Relaxed structures: Fd-3m YRh2(110) on P2/c InTaO4(010)

2 cells of YRh2(110) on 3 of InTaO4(010), with [1-10] along [001]; the film is strained by −1.6% and −3.9% in the plane and +2.9% along its normal. The learned potential PET-MAD placed the film on the substrate, for up to three pairs of terminations. DFT then relaxed up to 6 Å on each side of the interface, with the rest of the substrate held and the rest of the film rigid, and the same atoms of each slab alone.

The interface (24 In, 96 O, 40 Rh, 24 Ta and 20 Y atoms), relaxed in r2SCAN+rVV10:
204
Lattice="0.1197 5.1607 0 -14.5119 0 0 0 0 50.4" pbc="T T F"
O -10.922 0.309 7.308
O -6.085 0.309 7.308
O -1.248 0.309 7.308
O -13.208 2.278 7.308
O -8.371 2.278 7.308
O -3.533 2.278 7.308
In -9.588 3.875 7.845
In -4.75 3.875 7.845
In 0.087 3.875 7.845
Ta -12.067 1.293 8.427
Ta -7.229 1.293 8.427
Ta -2.392 1.293 8.427
O -10.972 2.853 8.945
O -6.134 2.853 8.945
O -1.297 2.853 8.945
O -13.037 4.894 8.945
O -8.2 4.894 8.945
O -3.363 4.894 8.945
O -11.044 0.305 10.094
O -6.207 0.305 10.094
O -1.37 0.305 10.094
O -13.085 2.276 10.093
O -8.248 2.276 10.093
O -3.411 2.276 10.093
Ta -12.004 3.87 10.54
Ta -7.167 3.87 10.54
Ta -2.329 3.87 10.54
In -9.645 1.29 11.346
In -4.808 1.29 11.346
In 0.03 1.29 11.346
O -10.768 3.086 11.72
O -5.931 3.086 11.72
O -1.094 3.086 11.72
O -13.241 4.654 11.72
O -8.404 4.654 11.72
O -3.566 4.654 11.72
O -10.826 0.511 13.075
O -5.989 0.511 13.075
O -1.152 0.511 13.075
O -13.3 2.07 13.075
O -8.463 2.07 13.075
O -3.626 2.07 13.075
In -9.585 3.87 13.416
In -4.747 3.87 13.416
In 0.09 3.87 13.416
Ta -12.063 1.29 14.275
Ta -7.226 1.29 14.275
Ta -2.389 1.29 14.275
O -10.986 2.906 14.687
O -6.149 2.906 14.687
O -1.312 2.906 14.687
O -13.021 4.835 14.687
O -8.183 4.835 14.687
O -3.346 4.835 14.687
O -11.046 0.326 15.868
O -6.209 0.326 15.868
O -1.372 0.326 15.868
O -13.08 2.255 15.868
O -8.243 2.255 15.868
O -3.406 2.255 15.868
Ta -12.003 3.87 16.28
Ta -7.166 3.87 16.28
Ta -2.329 3.87 16.28
In -9.645 1.29 17.14
In -4.807 1.29 17.14
In 0.03 1.29 17.14
O -10.767 3.091 17.48
O -5.929 3.091 17.48
O -1.092 3.091 17.48
O -13.24 4.65 17.48
O -8.403 4.65 17.48
O -3.566 4.65 17.48
O -10.826 0.511 18.856
O -5.989 0.511 18.856
O -1.152 0.511 18.856
O -13.3 2.07 18.856
O -8.463 2.07 18.856
O -3.626 2.07 18.856
In -9.585 3.87 19.197
In -4.747 3.87 19.197
In 0.09 3.87 19.197
Ta -12.063 1.29 20.057
Ta -7.226 1.29 20.057
Ta -2.389 1.29 20.057
O -10.986 2.906 20.469
O -6.149 2.906 20.469
O -1.312 2.906 20.469
O -13.021 4.835 20.469
O -8.183 4.835 20.469
O -3.346 4.835 20.469
O -11.046 0.326 21.649
O -6.209 0.326 21.649
O -1.372 0.326 21.649
O -13.08 2.255 21.649
O -8.243 2.255 21.649
O -3.406 2.255 21.649
Ta -12.003 3.87 22.061
Ta -7.166 3.87 22.061
Ta -2.329 3.87 22.061
In -9.645 1.29 22.921
In -4.807 1.29 22.921
In 0.03 1.29 22.921
O -10.767 3.091 23.262
O -5.929 3.091 23.262
O -1.092 3.091 23.262
O -13.24 4.65 23.262
O -8.403 4.65 23.262
O -3.566 4.65 23.262
O -10.853 0.492 24.649
O -6 0.516 24.591
O -1.166 0.517 24.649
O -8.512 2.066 24.631
O -3.616 2.07 24.649
O -13.312 2.05 24.752
In -9.567 3.875 24.947
In -4.73 3.901 24.954
In 0.08 3.877 24.969
Ta -7.226 1.301 25.814
Ta -12.033 1.243 25.897
Ta -2.376 1.325 25.864
O -6.161 2.935 26.117
O -10.941 2.881 26.22
O -1.34 2.943 26.224
O -13 4.772 26.245
O -8.19 4.838 26.211
O -3.391 4.868 26.315
O -6.177 0.405 27.306
O -1.364 0.332 27.443
O -10.981 0.319 27.479
O -8.068 2.17 27.547
O -3.431 2.277 27.453
O -12.887 2.116 27.716
Ta -11.899 3.84 27.743
Ta -7.116 3.88 27.716
Ta -2.392 3.896 27.826
In -5.022 1.48 28.724
O -5.657 3.509 28.773
O -1.091 3.017 28.883
O -12.994 4.763 28.981
In -0.245 1.074 29.074
O -8.265 4.349 29.176
O -10.836 3.287 29.255
Y -11.608 1.232 29.527
O -2.992 4.609 29.502
In -8.314 1.264 29.658
Y -1.578 3.373 31.013
Rh -6.147 1.883 31.13
Y -9.403 3.69 31.055
Rh -13.612 4.706 31.16
Y -3.728 0.567 31.334
Rh -13.615 2.128 31.348
Rh -6.426 4.426 31.278
Rh -0.934 0.761 32.541
Rh -8.15 0.897 32.542
Rh -11.864 3.439 32.598
Rh -4.551 3.354 32.593
Y -12.542 0.823 33.631
Rh -2.732 2.086 33.822
Rh -9.965 2.18 33.792
Y -7.349 3.447 33.802
Y -5.534 0.803 33.911
Y 0.023 3.42 33.937
Rh -2.667 4.651 33.906
Rh -9.917 4.754 33.87
Rh -0.906 0.818 35.182
Rh -8.211 0.856 35.225
Rh -11.745 3.421 35.243
Rh -4.526 3.404 35.224
Y -10.948 0.843 36.571
Y -3.692 0.843 36.571
Rh -13.618 2.123 36.57
Rh -6.362 2.123 36.57
Y -9.035 3.406 36.571
Y -1.779 3.406 36.571
Rh -13.558 4.703 36.57
Rh -6.302 4.703 36.57
Rh -8.207 0.836 37.928
Rh -0.95 0.836 37.928
Rh -11.774 3.412 37.929
Rh -4.518 3.412 37.929
Y -12.716 0.824 39.339
Y -5.46 0.824 39.339
Rh -9.99 2.122 39.293
Rh -2.734 2.122 39.293
Y -7.267 3.426 39.338
Y -0.011 3.426 39.338
Rh -9.93 4.704 39.305
Rh -2.674 4.704 39.305
Rh -8.239 0.841 40.625
Rh -0.983 0.841 40.625
Rh -11.74 3.404 40.622
Rh -4.484 3.404 40.622
Rh -13.616 2.12 41.941
Rh -6.36 2.12 41.941
Rh -13.562 4.699 41.973
Rh -6.306 4.699 41.973
Y -11.057 0.832 42.207
Y -3.801 0.832 42.207
Y -8.925 3.413 42.207
Y -1.669 3.413 42.207
Rh -8.396 0.841 43.179
Rh -1.14 0.841 43.179
Rh -11.575 3.401 43.176
Rh -4.319 3.401 43.176

The strained slab of Fd-3m YRh2(110) alone (40 Rh and 20 Y atoms), relaxed in r2SCAN+rVV10:
60
Lattice="0.1197 5.1607 0 -14.5119 0 0 0 0 25.6" pbc="T T F"
Y -11.067 1.098 6.83
Y -3.811 1.098 6.83
Y -8.832 3.653 6.832
Y -1.576 3.653 6.832
Rh -13.516 4.956 6.829
Rh -6.26 4.956 6.829
Rh -13.578 2.376 6.953
Rh -6.322 2.376 6.953
Rh -8.197 1.049 8.063
Rh -0.941 1.049 8.063
Rh -11.7 3.7 8.062
Rh -4.444 3.7 8.062
Rh -9.949 2.375 9.397
Rh -2.693 2.375 9.396
Y -12.695 1.075 9.529
Y -5.439 1.075 9.529
Y -7.203 3.672 9.53
Y 0.053 3.673 9.53
Rh -9.889 4.955 9.453
Rh -2.634 4.955 9.453
Rh -8.158 1.092 10.798
Rh -0.902 1.092 10.798
Rh -11.741 3.658 10.797
Rh -4.485 3.658 10.797
Y -10.907 1.095 12.177
Y -3.651 1.095 12.177
Rh -13.578 2.374 12.176
Rh -6.322 2.374 12.176
Y -8.994 3.658 12.177
Y -1.738 3.658 12.177
Rh -13.518 4.954 12.176
Rh -6.262 4.954 12.176
Rh -8.166 1.087 13.534
Rh -0.91 1.087 13.534
Rh -11.733 3.664 13.535
Rh -4.477 3.664 13.535
Y -12.675 1.075 14.945
Y -5.419 1.075 14.945
Rh -9.95 2.374 14.899
Rh -2.694 2.374 14.899
Y -7.227 3.678 14.944
Y 0.029 3.678 14.944
Rh -9.889 4.956 14.911
Rh -2.633 4.956 14.911
Rh -8.199 1.093 16.231
Rh -0.943 1.093 16.231
Rh -11.699 3.656 16.228
Rh -4.443 3.656 16.228
Rh -13.576 2.372 17.547
Rh -6.32 2.372 17.547
Rh -13.521 4.951 17.579
Rh -6.265 4.951 17.579
Y -11.016 1.083 17.813
Y -3.76 1.083 17.813
Y -8.884 3.665 17.813
Y -1.629 3.665 17.813
Rh -8.355 1.093 18.785
Rh -1.099 1.093 18.785
Rh -11.534 3.653 18.782
Rh -4.278 3.653 18.782

The interface (24 In, 96 O, 40 Rh, 24 Ta and 20 Y atoms), relaxed in r2SCAN+rVV10:
204
Lattice="0.1197 5.1607 0 -14.5119 0 0 0 0 50.4" pbc="T T F"
O -10.922 0.309 7.043
O -6.085 0.309 7.043
O -1.248 0.309 7.043
O -13.208 2.278 7.043
O -8.371 2.278 7.043
O -3.533 2.278 7.043
In -9.588 3.875 7.58
In -4.75 3.875 7.58
In 0.087 3.875 7.58
Ta -12.067 1.293 8.162
Ta -7.229 1.293 8.162
Ta -2.392 1.293 8.162
O -10.972 2.853 8.681
O -6.134 2.853 8.681
O -1.297 2.853 8.681
O -13.037 4.894 8.681
O -8.2 4.894 8.681
O -3.363 4.894 8.681
O -11.044 0.305 9.829
O -6.207 0.305 9.829
O -1.37 0.305 9.829
O -13.085 2.276 9.828
O -8.248 2.276 9.828
O -3.411 2.276 9.828
Ta -12.004 3.87 10.275
Ta -7.167 3.87 10.275
Ta -2.329 3.87 10.275
In -9.645 1.29 11.081
In -4.808 1.29 11.081
In 0.03 1.29 11.081
O -10.768 3.086 11.456
O -5.931 3.086 11.456
O -1.094 3.086 11.456
O -13.241 4.654 11.455
O -8.404 4.654 11.455
O -3.566 4.654 11.455
O -10.826 0.511 12.81
O -5.989 0.511 12.81
O -1.152 0.511 12.81
O -13.3 2.07 12.81
O -8.463 2.07 12.81
O -3.626 2.07 12.81
In -9.585 3.87 13.151
In -4.747 3.87 13.151
In 0.09 3.87 13.151
Ta -12.063 1.29 14.01
Ta -7.226 1.29 14.01
Ta -2.389 1.29 14.01
O -10.986 2.906 14.423
O -6.149 2.906 14.423
O -1.312 2.906 14.423
O -13.021 4.835 14.423
O -8.183 4.835 14.423
O -3.346 4.835 14.423
O -11.046 0.326 15.603
O -6.209 0.326 15.603
O -1.372 0.326 15.603
O -13.08 2.255 15.603
O -8.243 2.255 15.603
O -3.406 2.255 15.603
Ta -12.003 3.87 16.015
Ta -7.166 3.87 16.015
Ta -2.329 3.87 16.015
In -9.645 1.29 16.875
In -4.807 1.29 16.875
In 0.03 1.29 16.875
O -10.767 3.091 17.216
O -5.929 3.091 17.216
O -1.092 3.091 17.216
O -13.24 4.65 17.216
O -8.403 4.65 17.216
O -3.566 4.65 17.216
O -10.826 0.511 18.591
O -5.989 0.511 18.591
O -1.152 0.511 18.591
O -13.3 2.07 18.591
O -8.463 2.07 18.591
O -3.626 2.07 18.591
In -9.585 3.87 18.932
In -4.747 3.87 18.932
In 0.09 3.87 18.932
Ta -12.063 1.29 19.792
Ta -7.226 1.29 19.792
Ta -2.389 1.29 19.792
O -10.986 2.906 20.204
O -6.149 2.906 20.204
O -1.312 2.906 20.204
O -13.021 4.835 20.204
O -8.183 4.835 20.204
O -3.346 4.835 20.204
O -11.046 0.326 21.384
O -6.209 0.326 21.384
O -1.372 0.326 21.384
O -13.08 2.255 21.384
O -8.243 2.255 21.384
O -3.406 2.255 21.384
Ta -12.003 3.87 21.797
Ta -7.166 3.87 21.797
Ta -2.329 3.87 21.797
In -9.645 1.29 22.656
In -4.807 1.29 22.656
In 0.03 1.29 22.656
O -10.767 3.091 22.997
O -5.929 3.091 22.997
O -1.092 3.091 22.997
O -13.24 4.65 22.997
O -8.403 4.65 22.997
O -3.566 4.65 22.997
O -1.155 0.504 24.339
O -3.644 2.084 24.349
O -10.827 0.507 24.39
O -5.996 0.52 24.373
O -8.458 2.042 24.426
O -13.283 2.081 24.378
In -9.565 3.864 24.688
In -4.787 3.865 24.715
In 0.081 3.868 24.692
Ta -2.408 1.277 25.528
Ta -7.225 1.238 25.626
Ta -12.056 1.297 25.593
O -1.322 2.886 25.928
O -8.106 4.743 25.913
O -3.359 4.827 25.933
O -10.96 2.923 25.985
O -13.053 4.863 25.975
O -6.091 2.839 26.068
O -6.136 0.243 27.149
O -1.383 0.34 27.109
O -11.064 0.409 27.211
O -3.401 2.211 27.15
O -13.109 2.268 27.176
O -8.188 2.172 27.305
Ta -11.985 3.892 27.477
Ta -2.321 3.856 27.498
Ta -7.135 3.837 27.578
In -0.077 1.339 28.447
In -4.766 1.308 28.509
O -8.518 4.7 28.451
In -9.709 1.395 28.724
O -1.058 3.206 28.696
O -3.563 4.473 28.772
O -10.874 3.22 28.856
O -13.05 4.584 28.885
O -6.141 3.28 29.223
Rh -7.551 4.63 30.292
Rh -0.148 4.595 30.32
Y -11.692 4.307 30.674
Y -4.51 4.343 30.71
Y -6.746 1.937 31.162
Rh -9.602 0.759 31.341
Rh -2.215 0.777 31.546
Rh -9.337 3.248 31.635
Rh -2.013 3.281 31.605
Y -13.956 1.904 31.672
Rh -4.11 2.057 32.704
Rh -11.307 2.048 32.835
Rh -7.601 4.711 32.851
Rh -0.319 4.697 32.939
Y -10.449 4.67 34.023
Y -3.231 4.662 33.972
Rh -5.928 0.83 34.146
Y -8.537 2.099 34.116
Rh -5.876 3.396 34.103
Y -1.387 2.085 34.208
Rh -13.112 3.368 34.198
Rh -13.173 0.799 34.285
Rh -11.274 2.107 35.522
Rh -4.072 2.11 35.491
Rh -7.634 4.679 35.539
Rh -0.421 4.653 35.538
Rh -9.53 0.808 36.868
Rh -2.274 0.808 36.868
Y -14.056 2.109 36.87
Y -6.8 2.109 36.87
Rh -9.47 3.389 36.869
Rh -2.215 3.389 36.869
Y -12.143 4.672 36.87
Y -4.887 4.672 36.87
Rh -7.604 4.676 38.19
Rh -0.348 4.676 38.19
Rh -11.317 2.1 38.252
Rh -4.061 2.1 38.252
Rh -13.156 0.801 39.615
Rh -5.9 0.801 39.615
Y -8.568 2.088 39.571
Y -1.312 2.088 39.571
Rh -13.111 3.372 39.629
Rh -5.855 3.372 39.629
Y -10.37 4.683 39.559
Y -3.114 4.683 39.559
Rh -7.653 4.691 40.858
Rh -0.397 4.691 40.858
Rh -11.352 2.077 41
Rh -4.096 2.077 41
Rh -9.45 3.368 42.147
Rh -2.194 3.368 42.147
Rh -9.538 0.801 42.22
Rh -2.282 0.801 42.22
Y -12.026 4.629 42.329
Y -4.77 4.629 42.329
Y -14.189 2.075 42.401
Y -6.933 2.075 42.401
Rh -7.339 4.652 43.408
Rh -0.083 4.652 43.408

The strained slab of Fd-3m YRh2(110) alone (40 Rh and 20 Y atoms), relaxed in r2SCAN+rVV10:
60
Lattice="0.1197 5.1607 0 -14.5119 0 0 0 0 26.88" pbc="T T F"
Rh -7.369 4.606 6.883
Rh -0.113 4.606 6.883
Y -14.22 2.034 7.892
Y -6.965 2.034 7.893
Y -12.057 4.593 7.981
Y -4.801 4.594 7.982
Rh -9.541 0.749 8.096
Rh -2.284 0.749 8.097
Rh -9.477 3.326 8.171
Rh -2.222 3.326 8.171
Rh -11.377 2.027 9.326
Rh -4.121 2.027 9.326
Rh -7.67 4.639 9.466
Rh -0.413 4.638 9.466
Rh -13.188 0.759 10.723
Rh -5.932 0.76 10.723
Y -8.597 2.043 10.732
Y -1.341 2.043 10.732
Rh -13.123 3.337 10.695
Rh -5.868 3.337 10.695
Y -10.4 4.641 10.73
Y -3.144 4.641 10.73
Rh -11.339 2.054 12.073
Rh -4.083 2.054 12.073
Rh -7.663 4.626 12.096
Rh -0.407 4.626 12.096
Rh -9.556 0.76 13.445
Rh -2.3 0.76 13.445
Y -14.082 2.061 13.447
Y -6.826 2.061 13.447
Rh -9.497 3.341 13.446
Rh -2.241 3.341 13.446
Y -12.169 4.624 13.447
Y -4.913 4.624 13.447
Rh -11.344 2.052 14.829
Rh -4.088 2.052 14.829
Rh -7.631 4.628 14.767
Rh -0.375 4.628 14.767
Y -8.594 2.041 16.148
Y -1.338 2.041 16.148
Y -10.396 4.636 16.136
Y -3.14 4.636 16.136
Rh -13.182 0.753 16.192
Rh -5.926 0.753 16.192
Rh -13.137 3.324 16.206
Rh -5.881 3.324 16.206
Rh -7.679 4.643 17.435
Rh -0.423 4.643 17.435
Rh -11.378 2.029 17.577
Rh -4.122 2.029 17.577
Rh -9.476 3.32 18.724
Rh -2.22 3.32 18.724
Rh -9.564 0.753 18.797
Rh -2.308 0.753 18.797
Y -12.052 4.581 18.906
Y -4.796 4.581 18.906
Y -14.215 2.027 18.978
Y -6.959 2.027 18.978
Rh -7.365 4.604 19.985
Rh -0.109 4.604 19.985

The interface (24 In, 96 O, 40 Rh, 24 Ta and 20 Y atoms), relaxed in r2SCAN+rVV10:
204
Lattice="0.1197 5.1607 0 -14.5119 0 0 0 0 50.4" pbc="T T F"
O -10.922 0.309 7.504
O -6.085 0.309 7.504
O -1.248 0.309 7.504
O -13.208 2.278 7.504
O -8.371 2.278 7.504
O -3.533 2.278 7.504
In -9.588 3.875 8.041
In -4.75 3.875 8.041
In 0.087 3.875 8.041
Ta -12.067 1.293 8.623
Ta -7.229 1.293 8.623
Ta -2.392 1.293 8.623
O -10.972 2.853 9.142
O -6.134 2.853 9.142
O -1.297 2.853 9.142
O -13.037 4.894 9.142
O -8.2 4.894 9.142
O -3.363 4.894 9.142
O -11.044 0.305 10.29
O -6.207 0.305 10.29
O -1.37 0.305 10.29
O -13.085 2.276 10.289
O -8.248 2.276 10.289
O -3.411 2.276 10.289
Ta -12.004 3.87 10.736
Ta -7.167 3.87 10.736
Ta -2.329 3.87 10.736
In -9.645 1.29 11.542
In -4.808 1.29 11.542
In 0.03 1.29 11.542
O -10.768 3.086 11.917
O -5.931 3.086 11.917
O -1.094 3.086 11.917
O -13.241 4.654 11.916
O -8.404 4.654 11.916
O -3.566 4.654 11.916
O -10.826 0.511 13.271
O -5.989 0.511 13.271
O -1.152 0.511 13.271
O -13.3 2.07 13.271
O -8.463 2.07 13.271
O -3.626 2.07 13.271
In -9.585 3.87 13.612
In -4.747 3.87 13.612
In 0.09 3.87 13.612
Ta -12.063 1.29 14.472
Ta -7.226 1.29 14.472
Ta -2.389 1.29 14.472
O -10.986 2.906 14.884
O -6.149 2.906 14.884
O -1.312 2.906 14.884
O -13.021 4.835 14.884
O -8.183 4.835 14.884
O -3.346 4.835 14.884
O -11.046 0.326 16.064
O -6.209 0.326 16.064
O -1.372 0.326 16.064
O -13.08 2.255 16.064
O -8.243 2.255 16.064
O -3.406 2.255 16.064
Ta -12.003 3.87 16.476
Ta -7.166 3.87 16.476
Ta -2.329 3.87 16.476
In -9.645 1.29 17.336
In -4.807 1.29 17.336
In 0.03 1.29 17.336
O -10.767 3.091 17.677
O -5.929 3.091 17.677
O -1.092 3.091 17.677
O -13.24 4.65 17.677
O -8.403 4.65 17.677
O -3.566 4.65 17.677
O -10.826 0.511 19.052
O -5.989 0.511 19.052
O -1.152 0.511 19.052
O -13.3 2.07 19.052
O -8.463 2.07 19.052
O -3.626 2.07 19.052
In -9.585 3.87 19.393
In -4.747 3.87 19.393
In 0.09 3.87 19.393
Ta -12.063 1.29 20.253
Ta -7.226 1.29 20.253
Ta -2.389 1.29 20.253
O -10.986 2.906 20.665
O -6.149 2.906 20.665
O -1.312 2.906 20.665
O -13.021 4.835 20.665
O -8.183 4.835 20.665
O -3.346 4.835 20.665
O -11.046 0.326 21.845
O -6.209 0.326 21.845
O -1.372 0.326 21.845
O -13.08 2.255 21.845
O -8.243 2.255 21.845
O -3.406 2.255 21.845
Ta -12.003 3.87 22.258
Ta -7.166 3.87 22.258
Ta -2.329 3.87 22.258
In -9.645 1.29 23.117
In -4.807 1.29 23.117
In 0.03 1.29 23.117
O -10.767 3.091 23.458
O -5.929 3.091 23.458
O -1.092 3.091 23.458
O -13.24 4.65 23.458
O -8.403 4.65 23.458
O -3.566 4.65 23.458
O -10.803 0.494 24.78
O -1.205 0.503 24.824
O -13.321 2.084 24.781
O -8.408 2.074 24.826
O -5.982 0.513 24.866
O -3.631 2.064 24.867
In -9.547 3.877 25.169
In -4.746 3.869 25.17
In 0.054 3.862 25.169
Ta -12.062 1.288 25.951
Ta -7.204 1.322 26.07
Ta -2.408 1.255 26.07
O -10.976 2.888 26.341
O -13.028 4.849 26.341
O -1.276 2.841 26.523
O -6.124 2.936 26.488
O -3.368 4.801 26.49
O -8.216 4.896 26.525
O -11.035 0.35 27.532
O -13.088 2.227 27.532
O -1.331 0.255 27.564
O -8.278 2.32 27.568
O -6.173 0.34 27.707
O -3.437 2.236 27.707
Ta -12.001 3.868 27.912
Ta -2.346 3.833 28.051
Ta -7.143 3.904 28.051
In -9.616 1.24 28.796
In 0.006 1.333 28.793
O -10.766 3.223 29.113
O -13.235 4.514 29.114
In -4.803 1.286 29.228
O -6.184 2.922 29.349
O -3.295 4.816 29.354
O -1.225 3.163 29.486
O -8.26 4.566 29.493
Rh -6.736 0.02 30.862
Rh -2.871 2.564 30.861
Rh -13.814 0.076 30.962
Rh -10.306 2.504 30.962
Y -2.336 0.032 31.386
Y -7.272 2.552 31.376
Y -0.168 2.638 31.805
Y -9.319 5.105 31.81
Rh -4.804 1.291 32.16
Rh -4.744 3.871 32.235
Rh -12.06 1.291 32.364
Rh -11.998 3.872 32.38
Rh -6.667 0.026 33.512
Rh -14.051 0.059 33.494
Rh -10.069 2.522 33.495
Rh -2.94 2.556 33.512
Y -5.773 2.606 34.694
Y -3.717 5.137 34.696
Y -12.989 2.591 34.798
Rh -8.38 3.884 34.84
Rh -1.108 3.858 34.84
Y -11.012 5.151 34.798
Rh -8.424 1.288 34.865
Rh -1.184 1.292 34.865
Rh -10.217 2.583 36.195
Rh -2.961 2.583 36.195
Rh -13.784 5.16 36.196
Rh -6.528 5.16 36.196
Y -9.39 0.01 37.559
Y -2.134 0.01 37.559
Rh -12.06 1.29 37.559
Rh -4.804 1.29 37.559
Y -7.477 2.573 37.559
Y -0.221 2.573 37.559
Rh -12.001 3.87 37.558
Rh -4.745 3.87 37.558
Rh -13.917 0.003 38.937
Rh -6.661 0.003 38.937
Rh -10.203 2.576 38.94
Rh -2.947 2.576 38.94
Y -12.946 2.584 40.203
Y -5.69 2.584 40.203
Y -11.057 5.149 40.204
Y -3.801 5.149 40.204
Rh -8.436 1.28 40.337
Rh -1.18 1.28 40.337
Rh -8.366 3.861 40.306
Rh -1.11 3.861 40.306
Rh -10.214 2.603 41.667
Rh -2.958 2.603 41.667
Rh -13.779 5.132 41.664
Rh -6.523 5.132 41.664
Rh -12.058 1.287 42.842
Rh -4.802 1.287 42.842
Y -9.529 0.012 42.891
Y -2.273 0.012 42.891
Y -7.332 2.559 42.892
Y -0.076 2.559 42.892
Rh -11.998 3.868 42.916
Rh -4.742 3.868 42.916

The strained slab of Fd-3m YRh2(110) alone (40 Rh and 20 Y atoms), relaxed in r2SCAN+rVV10:
60
Lattice="0.1197 5.1607 0 -14.5119 0 0 0 0 25.6" pbc="T T F"
Rh -14.067 0.007 6.806
Rh -6.811 0.007 6.806
Rh -10.043 2.573 6.806
Rh -2.787 2.573 6.806
Y -9.473 0.004 7.803
Y -2.217 0.004 7.803
Y -7.382 2.576 7.803
Y -0.126 2.576 7.803
Rh -11.994 3.872 8.014
Rh -4.738 3.872 8.014
Rh -12.056 1.291 8.067
Rh -4.8 1.291 8.067
Rh -10.199 2.586 9.399
Rh -2.943 2.586 9.399
Rh -13.792 5.156 9.398
Rh -6.536 5.155 9.398
Y -12.959 2.589 10.647
Y -5.703 2.589 10.647
Y -11.033 5.154 10.647
Y -3.777 5.154 10.647
Rh -8.427 1.291 10.699
Rh -1.171 1.291 10.699
Rh -8.368 3.871 10.705
Rh -1.112 3.871 10.705
Rh -13.899 0 12.065
Rh -6.643 0 12.065
Rh -10.212 2.583 12.065
Rh -2.956 2.583 12.065
Y -9.385 0.01 13.428
Y -2.13 0.01 13.428
Rh -12.056 1.29 13.428
Rh -4.8 1.29 13.428
Y -7.472 2.574 13.428
Y -0.216 2.574 13.428
Rh -11.996 3.87 13.427
Rh -4.74 3.87 13.427
Rh -13.913 0.003 14.806
Rh -6.657 0.003 14.806
Rh -10.198 2.577 14.809
Rh -2.942 2.577 14.809
Y -12.941 2.585 16.072
Y -5.686 2.585 16.072
Y -11.053 5.15 16.073
Y -3.797 5.15 16.073
Rh -8.431 1.28 16.206
Rh -1.175 1.28 16.206
Rh -8.361 3.862 16.175
Rh -1.105 3.862 16.175
Rh -10.21 2.603 17.536
Rh -2.954 2.603 17.536
Rh -13.774 5.132 17.534
Rh -6.519 5.132 17.534
Rh -12.053 1.287 18.711
Rh -4.797 1.287 18.711
Y -9.525 0.013 18.761
Y -2.269 0.013 18.761
Y -7.327 2.56 18.762
Y -0.072 2.56 18.762
Rh -11.993 3.868 18.785
Rh -4.737 3.868 18.785
